Relaxed structures: P21/c MoO2(010) on R-3m LiRhO2(10-14)

2 cells of MoO2(010) on 3 of LiRhO2(10-14), with [001] along [20-2-1]; the film is strained by +3.4% and −4.9% in the plane and +0.4% along its normal. The learned potential PET-MAD placed the film on the substrate, for up to three pairs of terminations. DFT then relaxed up to 6 Å on each side of the interface, with the rest of the substrate held and the rest of the film rigid, and the same atoms of each slab alone.

The interface (27 Li, 20 Mo, 94 O and 27 Rh atoms), relaxed in r2SCAN+rVV10:
168
Lattice="0 5.8283 0 -9.1029 0 0 0 0 44.8" pbc="T T F"
O -7.59 0.586 7.142
O -4.555 0.586 7.142
O -1.521 0.586 7.142
Rh -6.073 1.934 7.096
Rh -3.039 1.934 7.096
Rh -0.005 1.934 7.096
Li -6.072 4.983 7.141
Li -3.038 4.983 7.141
Li -0.004 4.983 7.141
O -7.59 3.357 7.158
O -4.556 3.357 7.158
O -1.521 3.357 7.158
Li -7.598 0.556 9.14
Li -4.563 0.556 9.14
Li -1.529 0.556 9.14
O -6.069 2.118 9.074
O -3.035 2.118 9.074
O 0 2.118 9.074
Rh -7.587 3.495 9.198
Rh -4.552 3.495 9.198
Rh -1.518 3.495 9.198
O -6.069 4.878 9.26
O -3.034 4.878 9.26
O 0 4.878 9.26
O -7.584 0.66 11.332
O -4.55 0.66 11.332
O -1.516 0.66 11.332
O -7.584 3.695 11.284
O -4.55 3.695 11.284
O -1.516 3.695 11.284
Rh -6.068 5.09 11.298
Rh -3.034 5.09 11.298
Rh 0 5.09 11.298
Li -6.082 2.197 11.364
Li -3.048 2.197 11.364
Li -0.013 2.197 11.364
O -6.069 5.278 13.341
O -3.034 5.278 13.341
O 0 5.278 13.341
Rh -7.586 0.844 13.389
Rh -4.551 0.844 13.389
Rh -1.517 0.844 13.389
O -6.069 2.237 13.437
O -3.034 2.237 13.437
O 0 2.237 13.437
Li -7.586 3.758 13.389
Li -4.551 3.758 13.389
Li -1.517 3.758 13.389
O -7.586 1.03 15.441
O -4.551 1.03 15.441
O -1.517 1.03 15.441
Rh -6.069 2.424 15.489
Rh -3.034 2.424 15.489
Rh 0 2.424 15.489
O -7.586 3.817 15.537
O -4.551 3.817 15.537
O -1.517 3.817 15.537
Li -6.069 5.338 15.489
Li -3.034 5.338 15.489
Li 0 5.338 15.489
O -6.069 2.61 17.541
O -3.034 2.61 17.541
O 0 2.61 17.541
Li -7.586 1.089 17.589
Li -4.551 1.089 17.589
Li -1.517 1.089 17.589
Rh -7.586 4.003 17.589
Rh -4.551 4.003 17.589
Rh -1.517 4.003 17.589
O -6.069 5.397 17.637
O -3.034 5.397 17.637
O 0 5.397 17.637
O -7.578 4.182 19.638
O -4.544 4.192 19.634
O -1.503 4.197 19.634
O -7.568 1.147 19.728
O -4.551 1.14 19.736
O -1.5 1.144 19.742
Li -6.044 2.64 19.651
Li -3.027 2.65 19.704
Li -0.003 2.65 19.665
Rh -9.09 5.584 19.689
Rh -6.058 5.58 19.691
Rh -3.026 5.588 19.687
Li -4.479 4.193 21.734
Li -1.641 4.181 21.746
O -9.055 5.789 21.726
O -6.046 5.776 21.734
O -3.029 5.771 21.725
Rh -7.557 1.345 21.783
Rh -4.515 1.341 21.814
Rh -1.506 1.327 21.808
O -3.013 2.701 21.755
Li -7.579 4.207 21.758
O -9.082 2.685 21.892
O -6.006 2.75 21.921
O -1.511 4.229 23.699
Li -0.079 5.587 23.721
Li -6.383 5.694 23.684
O -7.576 1.513 23.806
O -4.465 1.513 23.844
O -7.587 4.2 23.757
O -1.504 1.478 23.862
Rh -0.017 2.931 23.914
Li -2.934 0.043 24.004
Rh -6.077 2.839 23.961
O -4.505 4.181 23.979
Rh -2.98 2.878 24.088
O -5.784 5.735 25.427
O -0.371 3.588 25.788
O -6.467 2.671 25.949
Mo -4.744 4.044 25.914
O -3.106 5.319 25.952
Mo -2.211 3.822 26.475
Mo -8.51 2.092 26.649
Mo -6.389 0.825 26.896
O -1.267 1.89 27.438
O -3.704 3.074 27.432
O -8.107 0.326 27.524
O -5.785 4.771 27.608
O -1.306 4.867 28.039
O -8.131 3.229 28.1
O -3.659 0.429 28.153
O -5.833 1.948 28.319
Mo -1.96 0.841 28.935
Mo -6.508 3.779 29.091
Mo -8.673 4.903 29.103
Mo -4.014 1.995 29.168
O -0.168 0.822 29.998
O -4.726 3.775 30.049
O -2.378 2.502 30.097
O -7.019 5.406 30.114
O -6.977 2.508 30.508
O -0.176 3.753 30.548
O -2.424 5.387 30.463
O -4.707 0.859 30.604
Mo -6.491 0.851 31.54
Mo -8.612 2.017 31.462
Mo -1.94 3.765 31.54
Mo -4.06 4.931 31.462
O -1.246 2.066 32.525
O -5.797 4.98 32.525
O -8.094 0.438 32.603
O -3.543 3.352 32.603
O -3.551 0.426 32.879
O -8.103 3.34 32.879
O -5.817 2.067 32.968
O -1.265 4.981 32.968
Mo -1.938 0.858 33.875
Mo -4.052 2.043 33.946
Mo -6.49 3.772 33.875
Mo -8.604 4.958 33.946
O -0.2 0.824 35.003
O -4.751 3.739 35.003
O -2.462 2.444 35.068
O -7.013 5.358 35.068
O -6.964 2.494 35.432
O -2.413 5.408 35.432
O -4.687 0.899 35.469
O -0.135 3.813 35.469
Mo -6.475 0.769 36.349
Mo -8.665 2.04 36.27
Mo -1.923 3.683 36.349
Mo -4.113 4.954 36.27
O -0.955 2.515 37.513
O -5.507 5.429 37.513
O -7.652 1.338 37.722
O -3.101 4.252 37.722

The strained slab of P21/c MoO2(010) alone (20 Mo and 40 O atoms), relaxed in r2SCAN+rVV10:
60
Lattice="0 5.8283 0 -9.1029 0 0 0 0 25.6" pbc="T T F"
O -5.026 0.261 6.706
O -7.288 1.656 6.691
O -0.475 3.175 6.706
O -2.736 4.57 6.691
Mo -8.633 2.109 7.996
Mo -4.082 5.024 7.996
Mo -6.322 0.749 8.058
Mo -1.77 3.663 8.058
O -1.347 1.819 8.68
O -5.898 4.733 8.68
O -8.087 0.317 8.765
O -3.536 3.231 8.765
O -3.525 0.36 9.306
O -5.724 1.979 9.347
O -8.077 3.274 9.306
O -1.173 4.893 9.347
Mo -1.883 0.819 10.367
Mo -3.963 2.014 10.419
Mo -6.434 3.733 10.367
Mo -8.515 4.928 10.419
O -0.079 0.843 11.289
O -4.63 3.757 11.289
O -2.336 2.477 11.397
O -6.887 5.391 11.397
O -6.898 2.472 11.737
O -2.347 5.386 11.737
O -4.644 0.833 11.815
O -0.092 3.747 11.815
Mo -6.401 0.853 12.837
Mo -8.521 2.019 12.759
Mo -1.849 3.767 12.837
Mo -3.97 4.933 12.759
O -1.155 2.068 13.822
O -5.707 4.982 13.822
O -8.004 0.44 13.9
O -3.452 3.354 13.9
O -3.461 0.428 14.177
O -8.012 3.342 14.177
O -5.726 2.069 14.266
O -1.175 4.983 14.266
Mo -1.848 0.86 15.172
Mo -3.962 2.045 15.243
Mo -6.399 3.774 15.172
Mo -8.513 4.96 15.243
O -0.109 0.826 16.3
O -4.661 3.741 16.3
O -2.371 2.446 16.365
O -6.923 5.36 16.365
O -6.874 2.496 16.729
O -2.322 5.41 16.729
O -4.596 0.901 16.766
O -0.045 3.815 16.766
Mo -6.384 0.771 17.646
Mo -8.574 2.042 17.567
Mo -1.833 3.685 17.646
Mo -4.023 4.956 17.567
O -0.865 2.517 18.81
O -5.416 5.431 18.81
O -7.562 1.34 19.02
O -3.01 4.254 19.02
